Computed properties of ZnInAlSe3S (P1)

This crystal was modelled from ZnInAlS4 (I-4; itself a constructed crystal) by replacing 75% of the S by Se in an ordered pattern.

HSE06: hybrid DFT (our DFT code), gave the structure
r2SCAN: meta-GGA DFT (our DFT code), relaxed for itself
PET-OMAD-S: machine-learned potential, relaxed for itself

Computing times, on virtual CPUs of a shared AMD EPYC server
Method | k-points | One run
HSE06 (our DFT code) | 4×4×4 | 83 s on 2 CPUs
r2SCAN (our DFT code) | 6×6×6 | 2.5 min on 1 CPU
DD-RSH-CAM (VASP) | 4×4×4 | not given
PET-OMAD-S | n/a | 1 s on 1 CPU
One run is the wall time to compute the 7-atom cell from scratch, at fixed geometry with those k-points, plus any analysis of its bands, orbitals and charges, which differs between methods. One run of DD-RSH-CAM (VASP) leaves out the run for its permittivity. Semilocal runs correct the energies, forces and stresses of HSE06 (our DFT code) for a coarse k-mesh, and a single run's time leaves them out.

The formation energy's elemental references include the S8 molecule.

The crystal is triclinic (P1). Its primitive cell in extended XYZ format, in Å:
7
Lattice="-5.4247 2.8184 -2.8725 -5.4247 -2.87 2.8209 5.452 2.9086 2.9111" pbc="T T T"
Al -2.67 -0.025 2.813
S -6.853 1.499 -1.437
Se -3.925 1.489 1.444
Se -1.499 1.402 4.348
Se 1.499 1.365 1.398
Zn -0.008 5.699 0.064
In 0.017 2.9 2.867

Al has 1 S at 2.26 and 3 Se at 2.40 Å; Zn has 1 S at 2.37 and 3 Se at 2.48 to 2.49 Å; In has 1 S at 2.50 and 3 Se at 2.59 to 2.60 Å.

At 0 K, HSE06 finds no imaginary vibration at the zone centre. Its HSE06 energy of mixing from ZnInAlS4 and ZnInAlSe4 in the I-4 structure is +3 meV/atom.

Property | HSE06 | r2SCAN | PET-OMAD-S
Band gap (eV) | 2.59 | 2.10 | n/a
Formation energy (eV/atom) | −0.887 | −0.912 | −0.715
Volume per atom (Å³) | 25.44 | 25.19 | 24.44
Bulk modulus (GPa) | n/a | n/a | 37
Harmonic-mean electron mass (m_e) | n/a | 0.202 | n/a
Shear modulus (GPa) | n/a | n/a | 21

In HSE06 the gap is direct.